Relaxed point defects in V11Hf9Si10 (P4)

Each is one defect in a periodic cell, named by the atoms that it adds and removes. Nearby atoms may have rearranged, and its site needn't be the most stable one. Unless it was free, the lattice is the bulk crystal's, which may come from another functional.

Cu in place of one Hf atom (CuHf17Si20V22), relaxed in r2SCAN:
60
Lattice="0 -8.1011 7.1192 -8.1011 0 7.1192 -16.2021 -16.2021 14.2384" pbc="T T T"
Hf -2.42 -0.823 2.583
Cu -4.731 -1.624 4.777
Si -0.808 -5.758 5.333
Si -4.063 -4.008 5.348
V -1.626 -7.318 7.144
V -7.325 -6.49 7.137
V -4.895 -5.67 7.107
V -5.668 -3.197 7.105
Si -4.843 -9.705 8.835
Si -8.106 -8.101 8.943
Si -6.492 -4.849 8.877
Si -9.709 -3.249 8.881
Hf -7.273 -10.496 9.697
Hf -10.511 -8.912 9.692
Hf -5.702 -7.301 9.699
Hf -8.92 -5.694 9.694
V -8.136 -8.086 11.633
Hf -6.502 -12.926 11.666
Hf -9.684 -11.361 11.686
Hf -12.925 -9.707 11.674
Hf -11.397 -6.469 11.682
Si -8.904 -13.856 12.449
Si -7.246 -10.406 12.421
Si -10.453 -8.887 12.448
Si -13.872 -7.303 12.446
Si -12.143 -12.152 12.479
V -9.718 -15.425 14.246
V -15.421 -14.602 14.241
V -13.004 -13.801 14.224
V -10.52 -12.99 14.233
V -8.093 -12.136 14.199
V -13.774 -11.317 14.222
V -11.295 -10.516 14.222
V -8.873 -9.707 14.244
V -14.606 -8.885 14.246
V -12.163 -8.089 14.198
Si -12.945 -17.81 15.999
Si -11.362 -14.593 15.994
Si -14.595 -12.945 16
Si -17.805 -11.353 16.001
Si -16.209 -16.208 16.057
Hf -15.38 -18.614 16.809
Hf -13.802 -15.388 16.807
Hf -17.022 -13.798 16.813
Hf -12.155 -12.14 16.797
Hf -14.589 -21.055 18.804
Hf -17.802 -19.48 18.791
V -16.218 -16.211 18.785
Hf -19.486 -14.602 18.793
Si -21.959 -15.471 19.544
Si -15.399 -18.556 19.568
Si -18.561 -17.013 19.561
V -18.636 -21.092 21.346
V -16.198 -20.258 21.332
V -20.257 -16.211 21.321
V -19.411 -18.623 21.352
V -16.991 -17.816 21.371
V -22.68 -16.992 21.378
Si -19.467 -22.703 23.128
Hf -20.248 -20.25 23.915

Cu in place of one V atom (CuHf18Si20V21), relaxed in r2SCAN:
60
Lattice="0 -8.1011 7.1192 -8.1011 0 7.1192 -16.2021 -16.2021 14.2384" pbc="T T T"
Hf -2.407 -0.811 2.588
Hf -4.822 -1.603 4.562
Si -0.813 -5.766 5.33
Si -4.056 -4.054 5.335
V -1.623 -7.317 7.142
V -7.293 -6.477 7.137
V -4.897 -5.679 7.109
V -5.667 -3.239 7.109
Si -4.849 -9.692 8.879
Si -8.087 -8.102 8.949
Si -6.492 -4.849 8.904
Si -9.704 -3.246 8.877
Hf -7.289 -10.519 9.689
Hf -10.5 -8.906 9.69
Hf -5.695 -7.28 9.737
Hf -8.919 -5.698 9.699
Hf -6.492 -12.926 11.64
Hf -11.386 -6.493 11.644
Hf -9.719 -11.375 11.688
Hf -12.919 -9.708 11.679
V -8.085 -8.116 11.656
Si -8.884 -13.857 12.445
Si -7.3 -10.459 12.438
Si -10.441 -8.885 12.441
Si -13.864 -7.3 12.422
Si -12.149 -12.136 12.544
V -9.658 -15.43 14.248
Cu -12.983 -13.767 14.232
V -10.467 -12.976 14.229
V -8.087 -12.146 14.216
V -13.81 -11.254 14.225
V -11.294 -10.466 14.236
V -8.882 -9.712 14.247
V -14.596 -8.868 14.248
V -12.164 -8.072 14.204
V -15.46 -14.621 14.251
Si -11.336 -14.598 15.941
Si -14.609 -12.946 15.933
Si -12.943 -17.824 16.001
Si -17.826 -11.359 16.007
Si -16.202 -16.21 16.058
Hf -15.382 -18.613 16.827
Hf -13.788 -15.388 16.772
Hf -17.015 -13.795 16.815
Hf -12.153 -12.148 16.755
Hf -14.601 -21.026 18.844
Hf -17.815 -19.484 18.788
V -16.2 -16.2 18.768
Hf -19.479 -14.59 18.844
Si -15.415 -18.54 19.57
Si -18.535 -17.003 19.571
Si -21.975 -15.42 19.623
V -18.66 -21.104 21.349
V -16.264 -20.246 21.32
V -19.41 -18.635 21.344
V -20.231 -16.253 21.325
V -16.986 -17.816 21.381
V -22.702 -17.041 21.378
Si -19.462 -22.694 23.139
Hf -20.257 -20.258 23.958

Cu in place of one Si atom (CuHf18Si19V22, net moment 0.7 μB), relaxed in r2SCAN:
60
Lattice="0 -8.1011 7.1192 -8.1011 0 7.1192 -16.2021 -16.2021 14.2384" pbc="T T T"
Hf -2.377 -0.804 2.585
Hf -4.821 -1.605 4.558
Si -0.8 -5.757 5.318
Si -4.051 -4.051 5.361
V -1.612 -7.317 7.104
V -7.32 -6.488 7.143
V -4.887 -5.677 7.113
V -5.686 -3.202 7.107
Si -4.834 -9.703 8.879
Si -8.101 -8.101 8.946
Si -6.499 -4.834 8.879
Si -9.707 -3.244 8.874
Hf -7.276 -10.511 9.694
Hf -10.511 -8.926 9.694
Hf -5.691 -7.276 9.694
Hf -8.926 -5.691 9.694
Hf -6.494 -12.924 11.681
Hf -9.706 -11.382 11.678
Hf -12.924 -9.708 11.681
V -8.101 -8.101 11.67
Hf -11.382 -6.496 11.678
Si -7.301 -10.446 12.437
Si -10.446 -8.901 12.437
Si -8.901 -13.855 12.457
Si -12.152 -12.152 12.48
Si -13.855 -7.301 12.457
V -15.418 -14.59 14.223
V -13 -13.787 14.226
V -10.525 -12.988 14.232
V -8.105 -12.141 14.208
V -13.778 -11.315 14.232
V -11.303 -10.516 14.226
V -8.886 -9.713 14.223
V -12.141 -8.098 14.208
V -9.714 -15.421 14.262
V -14.589 -8.882 14.262
Si -12.959 -17.808 15.994
Si -11.368 -14.6 15.999
Si -14.597 -12.959 15.994
Si -17.804 -11.368 15.999
Cu -16.202 -16.202 16.075
Hf -15.398 -18.579 16.823
Hf -13.826 -15.398 16.823
Hf -17.007 -13.826 16.823
Hf -12.152 -12.152 16.801
Hf -14.597 -21.023 18.797
Hf -17.809 -19.48 18.8
V -16.202 -16.202 18.837
Hf -19.48 -14.595 18.8
Si -15.402 -18.549 19.577
Si -18.549 -17.002 19.577
Si -21.959 -15.402 19.556
V -18.617 -21.101 21.345
V -16.199 -20.264 21.327
V -22.691 -16.987 21.342
V -20.264 -16.206 21.327
V -19.416 -18.626 21.352
V -16.984 -17.815 21.381
Si -19.446 -22.698 23.113
Hf -20.253 -20.253 23.92
